Relaxed crystal structures

CuNi3O4 (Cmmm), relaxed in HSE06:
{"group": "Cmmm", "cell": {"a": 5.824, "b": 8.786, "c": 2.895}, "sites": [["Cu", "2a", 0, 0, 0], ["Ni", "2b", 0.5, 0, 0], ["Ni", "4f", 0.25, 0.25, 0.5], ["O", "4h", 0.2353, 0, 0.5], ["O", "4i", 0, 0.2712, 0]]}

CaBe3O4 (Ama2), relaxed in HSE06:
{"group": "Ama2", "cell": {"a": 8.639, "b": 7.86, "c": 4.524}, "sites": [["Ca", "4b", 0.25, 0.1508, 0], ["Be", "4a", 0, 0, 0.4893], ["Be", "8c", 0.072, 0.3354, 0.5126], ["O", "4a", 0, 0, 0.8274], ["O", "4b", 0.25, 0.3556, 0.5882], ["O", "8c", 0.0317, 0.1663, 0.3209]]}

Mg3VO4 (Pm-3m), relaxed in HSE06:
{"group": "Pm-3m", "cell": {"a": 4.234}, "sites": [["V", "1a", 0, 0, 0], ["Mg", "3c", 0, 0.5, 0.5], ["O", "1b", 0.5, 0.5, 0.5], ["O", "3d", 0.5, 0, 0]]}

Be3BO4 (P-42m), relaxed in HSE06:
{"group": "P-42m", "cell": {"a": 3.791, "c": 8.846}, "sites": [["Be", "1a", 0, 0, 0], ["Be", "1d", 0.5, 0.5, 0], ["Be", "4m", 0, 0.5, 0.2144], ["B", "2g", 0, 0, 0.4029], ["O", "4n", 0.2543, 0.2543, 0.1071], ["O", "4n", 0.2203, 0.2203, 0.6796]]}

MgBe3O4 (I-42m), relaxed in HSE06:
{"group": "I-42m", "cell": {"a": 4.027, "c": 7.786}, "sites": [["Mg", "2a", 0, 0, 0], ["Be", "2b", 0, 0, 0.5], ["Be", "4d", 0, 0.5, 0.25], ["O", "8i", 0.2775, 0.2775, 0.1361]]}

MgBe3O4 (Pna21), relaxed in HSE06:
{"group": "Pna2_1", "cell": {"a": 4.918, "b": 11.404, "c": 4.432}, "sites": [["Mg", "4a", 0.0898, 0.0724, 0.98], ["Be", "4a", 0.0821, 0.3152, -0.0002], ["Be", "4a", 0.0753, 0.5669, 0.0056], ["Be", "4a", 0.0915, 0.8004, 0.0066], ["O", "4a", 0.0915, 0.0808, 0.4389], ["O", "4a", 0.0858, 0.3148, 0.3736], ["O", "4a", 0.0278, 0.5586, 0.37], ["O", "4a", 0.1169, 0.7878, 0.3744]]}

MgBe3O4 (Pca21), relaxed in HSE06:
{"group": "Pca2_1", "cell": {"a": 4.722, "b": 11.963, "c": 4.366}, "sites": [["Mg", "4a", 0.044, 0.08, 0.94], ["Be", "4a", 0.5887, 0.2213, 0.9868], ["Be", "4a", 0.0823, 0.3332, -0.018], ["Be", "4a", 0.5828, 0.4433, -0.0181], ["O", "4a", 0.0282, 0.0859, 0.4178], ["O", "4a", 0.5933, 0.2277, 0.356], ["O", "4a", 0.0881, 0.3298, 0.3592], ["O", "4a", 0.5853, 0.4455, 0.3601]]}

MgBe3O4 (Cmc21), relaxed in HSE06:
{"group": "Cmc2_1", "cell": {"a": 2.791, "b": 40.17, "c": 4.335}, "sites": [["Mg", "4a", 0, 0.6972, 0.955], ["Mg", "4a", 0, 0.23, 0.445], ["Be", "4a", 0, 0.019, -0.0082], ["Be", "4a", 0, 0.5384, 0.4919], ["Be", "4a", 0, 0.5761, -0.0082], ["Be", "4a", 0, 0.096, 0.492], ["Be", "4a", 0, 0.1327, -0.0065], ["Be", "4a", 0, 0.6542, 0.4935], ["O", "4a", 0, 0.0197, 0.3715], ["O", "4a", 0, 0.5375, 0.8715], ["O", "4a", 0, 0.5772, 0.3714], ["O", "4a", 0, 0.0945, 0.8714], ["O", "4a", 0, 0.1352, 0.3703], ["O", "4a", 0, 0.6506, 0.8704], ["O", "4a", 0, 0.695, 0.4299], ["O", "4a", 0, 0.2318, 0.9381]]}

MgBe3O4 (P1), relaxed in HSE06:
{"group": "P1", "cell": {"a": 4.705, "b": 14.999, "c": 4.363, "alpha": 90.02, "beta": 90.04, "gamma": 90.04}, "sites": [["Mg", "1a", 0.044, 0.069, 0.94], ["Mg", "1a", 0.4676, 0.0687, 0.4406], ["Mg", "1a", 0.5701, 0.192, 0.9611], ["Mg", "1a", 0.5478, 0.9371, 0.9452], ["Mg", "1a", 0.9633, 0.9409, 0.4424], ["Be", "1a", 0.9274, 0.1937, 0.499], ["Be", "1a", 0.0854, 0.291, 0.9861], ["Be", "1a", 0.4137, 0.2915, 0.4919], ["Be", "1a", 0.5804, 0.3838, 0.986], ["Be", "1a", 0.915, 0.3777, 0.4861], ["Be", "1a", 0.0824, 0.4694, 0.9851], ["Be", "1a", 0.4165, 0.4696, 0.4865], ["Be", "1a", 0.5831, 0.5598, 0.9859], ["Be", "1a", 0.9171, 0.558, 0.4858], ["Be", "1a", 0.0839, 0.6486, 0.9859], ["Be", "1a", 0.4177, 0.6486, 0.4863], ["Be", "1a", 0.5834, 0.7368, 0.9863], ["Be", "1a", 0.9189, 0.737, 0.4861], ["Be", "1a", 0.0901, 0.8263, 0.991], ["Be", "1a", 0.4131, 0.8262, 0.4911], ["O", "1a", 0.0264, 0.0765, 0.4216], ["O", "1a", 0.4777, 0.0659, 0.9306], ["O", "1a", 0.5861, 0.1961, 0.4225], ["O", "1a", 0.9718, 0.1953, 0.8633], ["O", "1a", 0.0837, 0.2849, 0.3628], ["O", "1a", 0.402, 0.3019, 0.8594], ["O", "1a", 0.5843, 0.3796, 0.3628], ["O", "1a", 0.9104, 0.3795, 0.864], ["O", "1a", 0.0839, 0.4675, 0.3641], ["O", "1a", 0.4141, 0.4722, 0.8639], ["O", "1a", 0.5851, 0.559, 0.364], ["O", "1a", 0.9153, 0.559, 0.8642], ["O", "1a", 0.0854, 0.647, 0.3643], ["O", "1a", 0.4158, 0.6479, 0.8642], ["O", "1a", 0.5888, 0.7392, 0.3633], ["O", "1a", 0.9133, 0.7393, 0.8635], ["O", "1a", 0.0936, 0.8216, 0.3604], ["O", "1a", 0.408, 0.8205, 0.8599], ["O", "1a", 0.5311, 0.9345, 0.4239], ["O", "1a", 0.9767, 0.9353, 0.9222]]}

Mg3BeO4 (Cmc21), relaxed in HSE06:
{"group": "Cmc2_1", "cell": {"a": 2.937, "b": 45.31, "c": 4.249}, "sites": [["Be", "4a", 0, 0.0153, 0.9902], ["Be", "4a", 0, 0.5349, 0.49], ["Mg", "4a", 0, 0.5724, 0.9485], ["Mg", "4a", 0, 0.1016, 0.4411], ["Mg", "4a", 0, 0.6358, 0.9395], ["Mg", "4a", 0, 0.168, 0.4395], ["Mg", "4a", 0, 0.701, 0.9395], ["Mg", "4a", 0, 0.2336, 0.4395], ["O", "4a", 0, 0.0191, 0.3703], ["O", "4a", 0, 0.5305, 0.8707], ["O", "4a", 0, 0.5711, 0.4328], ["O", "4a", 0, 0.1026, 0.9387], ["O", "4a", 0, 0.6354, 0.4394], ["O", "4a", 0, 0.1682, 0.9395], ["O", "4a", 0, 0.7009, 0.4395], ["O", "4a", 0, 0.2336, 0.9395]]}

Mg3BeO4 (Cm), relaxed in HSE06:
{"group": "Cm", "cell": {"a": 56.371, "b": 2.922, "c": 4.263, "beta": 90.04}, "sites": [["Be", "2a", 0.4719, 0, 0.99], ["Be", "2a", 0.9869, 0, 0.4895], ["Be", "2a", 0.0132, 0, 0.9911], ["Be", "2a", 0.5269, 0, 0.4862], ["Be", "2a", 0.5539, 0, 1.0015], ["Mg", "2a", 0.0748, 0, 0.4413], ["Mg", "2a", 0.6012, 0, 0.9323], ["Mg", "2a", 0.1277, 0, 0.4325], ["Mg", "2a", 0.6539, 0, 0.9328], ["Mg", "2a", 0.1803, 0, 0.4331], ["Mg", "2a", 0.7065, 0, 0.9333], ["Mg", "2a", 0.2329, 0, 0.4336], ["Mg", "2a", 0.7592, 0, 0.9338], ["Mg", "2a", 0.2855, 0, 0.4341], ["Mg", "2a", 0.8118, 0, 0.9343], ["Mg", "2a", 0.338, 0, 0.4346], ["Mg", "2a", 0.8646, 0, 0.9348], ["Mg", "2a", 0.3903, 0, 0.4352], ["Mg", "2a", 0.9179, 0, 0.9373], ["Mg", "2a", 0.4412, 0, 0.4456], ["O", "2a", 0.4746, 0, 0.3705], ["O", "2a", 0.9853, 0, 0.8702], ["O", "2a", 0.0139, 0, 0.3707], ["O", "2a", 0.527, 0, 0.8697], ["O", "2a", 0.5531, 0, 0.3653], ["O", "2a", 0.073, 0, 0.9217], ["O", "2a", 0.6019, 0, 0.4324], ["O", "2a", 0.1274, 0, 0.9326], ["O", "2a", 0.6541, 0, 0.4328], ["O", "2a", 0.1802, 0, 0.9331], ["O", "2a", 0.7066, 0, 0.4333], ["O", "2a", 0.2329, 0, 0.9336], ["O", "2a", 0.7592, 0, 0.4338], ["O", "2a", 0.2855, 0, 0.9341], ["O", "2a", 0.8118, 0, 0.4343], ["O", "2a", 0.3382, 0, 0.9346], ["O", "2a", 0.8644, 0, 0.4348], ["O", "2a", 0.3908, 0, 0.9351], ["O", "2a", 0.917, 0, 0.4344], ["O", "2a", 0.4427, 0, 0.928]]}

Mg3BeO4 (P1), relaxed in HSE06:
{"group": "P1", "cell": {"a": 28.231, "b": 2.927, "c": 4.262, "alpha": 89.94, "beta": 90.05, "gamma": 87.37}, "sites": [["Be", "1a", 0.8138, 0.691, 0.99], ["Be", "1a", 0.8439, 0.1756, 0.4894], ["Be", "1a", 0.8961, 0.1572, 0.9914], ["Be", "1a", 0.9241, 0.6341, 0.4862], ["Be", "1a", 0.977, 0.6614, 0.0054], ["Mg", "1a", 0.0204, 1.0681, 0.441], ["Mg", "1a", 0.073, 0.517, 0.9317], ["Mg", "1a", 0.1259, 0.9956, 0.4316], ["Mg", "1a", 0.1783, 0.4724, 0.932], ["Mg", "1a", 0.231, 0.9491, 0.4323], ["Mg", "1a", 0.2835, 0.4259, 0.9326], ["Mg", "1a", 0.3361, 0.9027, 0.4329], ["Mg", "1a", 0.3887, 0.3795, 0.9332], ["Mg", "1a", 0.4412, 0.8563, 0.4336], ["Mg", "1a", 0.4939, 0.333, 0.9339], ["Mg", "1a", 0.5463, 0.8099, 0.4342], ["Mg", "1a", 0.5993, 0.2865, 0.9345], ["Mg", "1a", 0.6508, 0.7638, 0.4349], ["Mg", "1a", 0.706, 0.2394, 0.9371], ["Mg", "1a", 0.7526, 0.7188, 0.4453], ["O", "1a", 0.8194, 0.687, 0.3706], ["O", "1a", 0.8406, 0.18, 0.8703], ["O", "1a", 0.8979, 0.1496, 0.3708], ["O", "1a", 0.9239, 0.6477, 0.8696], ["O", "1a", 0.9763, 0.5931, 0.3642], ["O", "1a", 0.0179, 1.0281, 0.9201], ["O", "1a", 0.0745, 0.5202, 0.4313], ["O", "1a", 0.1255, 0.9956, 0.9317], ["O", "1a", 0.1788, 0.4722, 0.432], ["O", "1a", 0.2311, 0.9491, 0.9323], ["O", "1a", 0.2838, 0.4258, 0.4326], ["O", "1a", 0.3363, 0.9026, 0.9329], ["O", "1a", 0.3889, 0.3794, 0.4332], ["O", "1a", 0.4415, 0.8562, 0.9336], ["O", "1a", 0.494, 0.333, 0.4339], ["O", "1a", 0.5467, 0.8097, 0.9342], ["O", "1a", 0.5992, 0.2866, 0.4345], ["O", "1a", 0.6519, 0.7633, 0.9348], ["O", "1a", 0.7043, 0.2401, 0.4342], ["O", "1a", 0.7556, 0.7176, 0.928]]}

Mg3BeO4 (Pca21), relaxed in r2SCAN:
{"group": "Pca2_1", "cell": {"a": 4.364, "b": 15.28, "c": 4.274}, "sites": [["Be", "4a", 0.0842, 0.0452, 0.99], ["Mg", "4a", 0.5136, 0.1628, 0.9328], ["Mg", "4a", 0.0021, 0.2964, 0.9288], ["Mg", "4a", 0.5004, 0.4323, 0.9285], ["O", "4a", 0.0784, 0.04, 0.3599], ["O", "4a", 0.5074, 0.1598, 0.4245], ["O", "4a", 0.0002, 0.2971, 0.4283], ["O", "4a", 0.4998, 0.4322, 0.4285]]}

MgBe3O4 (Cc), relaxed in r2SCAN:
{"group": "Cc", "cell": {"a": 11.437, "b": 9.927, "c": 4.416, "beta": 89.85}, "sites": [["Mg", "4a", 0.98, 0.9036, 0.96], ["Mg", "4a", 0.1283, 0.1797, 0.9606], ["Be", "4a", 0.2541, 0.9147, -0.0121], ["Be", "4a", 0.4885, 0.9238, -0.0202], ["Be", "4a", 0.734, 0.9224, -0.0197], ["Be", "4a", 0.3652, 0.157, -0.0183], ["Be", "4a", 0.6179, 0.1529, -0.0134], ["Be", "4a", 0.8538, 0.1768, -0.0132], ["O", "4a", 0.9754, 0.9029, 0.4229], ["O", "4a", 0.1337, 0.1811, 0.4177], ["O", "4a", 0.2575, 0.9341, 0.3541], ["O", "4a", 0.4892, 0.9121, 0.3568], ["O", "4a", 0.741, 0.9184, 0.3553], ["O", "4a", 0.3699, 0.1645, 0.356], ["O", "4a", 0.6104, 0.1344, 0.3529], ["O", "4a", 0.8358, 0.1867, 0.3565]]}

MgBe3O4 (P21), relaxed in r2SCAN:
{"group": "P2_1", "cell": {"a": 4.923, "b": 4.451, "c": 11.426, "beta": 89.48}, "sites": [["Mg", "2a", 0.3369, 0.9758, 0.7424], ["Mg", "2a", 0.8454, 0.975, 0.1155], ["Be", "2a", 0.3429, -0.0009, 0.0076], ["Be", "2a", 0.3258, -0.0008, 0.2586], ["Be", "2a", 0.3309, -0.0072, 0.4928], ["Be", "2a", 0.8153, -0.0007, 0.869], ["Be", "2a", 0.8354, 0.0005, 0.3874], ["Be", "2a", 0.8403, -0.0069, 0.6174], ["O", "2a", 0.3407, 0.4302, 0.7323], ["O", "2a", 0.8589, 0.43, 0.106], ["O", "2a", 0.3616, 0.3619, 0.0223], ["O", "2a", 0.2805, 0.3643, 0.2571], ["O", "2a", 0.3424, 0.3694, 0.4967], ["O", "2a", 0.7754, 0.363, 0.8678], ["O", "2a", 0.8511, 0.368, 0.3988], ["O", "2a", 0.8388, 0.3681, 0.6248]]}

CaBe3O4 (Pca21), relaxed in r2SCAN:
{"group": "Pca2_1", "cell": {"a": 4.766, "b": 12.907, "c": 4.531}, "sites": [["Ca", "4a", 0.0111, 0.0921, 0.92], ["Be", "4a", 0.5933, 0.2448, 0.967], ["Be", "4a", 0.0816, 0.3458, 0.9539], ["Be", "4a", 0.5828, 0.4476, 0.9548], ["O", "4a", -0.0014, 0.1014, 0.4164], ["O", "4a", 0.5998, 0.252, 0.3213], ["O", "4a", 0.0907, 0.3415, 0.3295], ["O", "4a", 0.5863, 0.4506, 0.3315]]}

Mg3VO4 (Pm-3m), relaxed in r2SCAN:
{"group": "Pm-3m", "cell": {"a": 4.236}, "sites": [["V", "1a", 0, 0, 0], ["Mg", "3c", 0, 0.5, 0.5], ["O", "1b", 0.5, 0.5, 0.5], ["O", "3d", 0.5, 0, 0]]}

Mg3VO4 (P2/c), relaxed in HSE06:
{"group": "P2/c", "cell": {"a": 5.194, "b": 5.984, "c": 5.152, "beta": 109.33}, "sites": [["Mg", "2e", 0, 0.1238, 0.25], ["Mg", "2e", 0, 0.6259, 0.25], ["Mg", "2f", 0.5, 0.8769, 0.25], ["V", "2f", 0.5, 0.3795, 0.25], ["O", "4g", 0.2405, 0.3695, 0.5001], ["O", "4g", 0.2487, 0.1224, 0.9967]]}

Mg3VO4 (P2/m), relaxed in HSE06:
{"group": "P2/m", "cell": {"a": 5.196, "b": 11.948, "c": 5.156, "beta": 109.34}, "sites": [["Mg", "1a", 0, 0, 0], ["Mg", "1b", 0, 0.5, 0], ["Mg", "2k", 0, 0.3757, 0.5], ["Mg", "1g", 0.5, 0, 0.5], ["Mg", "1h", 0.5, 0.5, 0.5], ["Mg", "2l", 0.5, 0.2508, 0.5], ["Mg", "2j", 0.5, 0.1253, 0], ["Mg", "2j", 0.5, 0.3762, 0], ["V", "2k", 0, 0.1255, 0.5], ["V", "2i", 0, 0.2483, 0], ["O", "2m", 0.2551, 0, 0.7577], ["O", "2n", 0.2495, 0.5, 0.751], ["O", "4o", 0.2588, 0.2527, 0.7494], ["O", "4o", 0.259, 0.1227, 0.2504], ["O", "4o", 0.2518, 0.3767, 0.253]]}
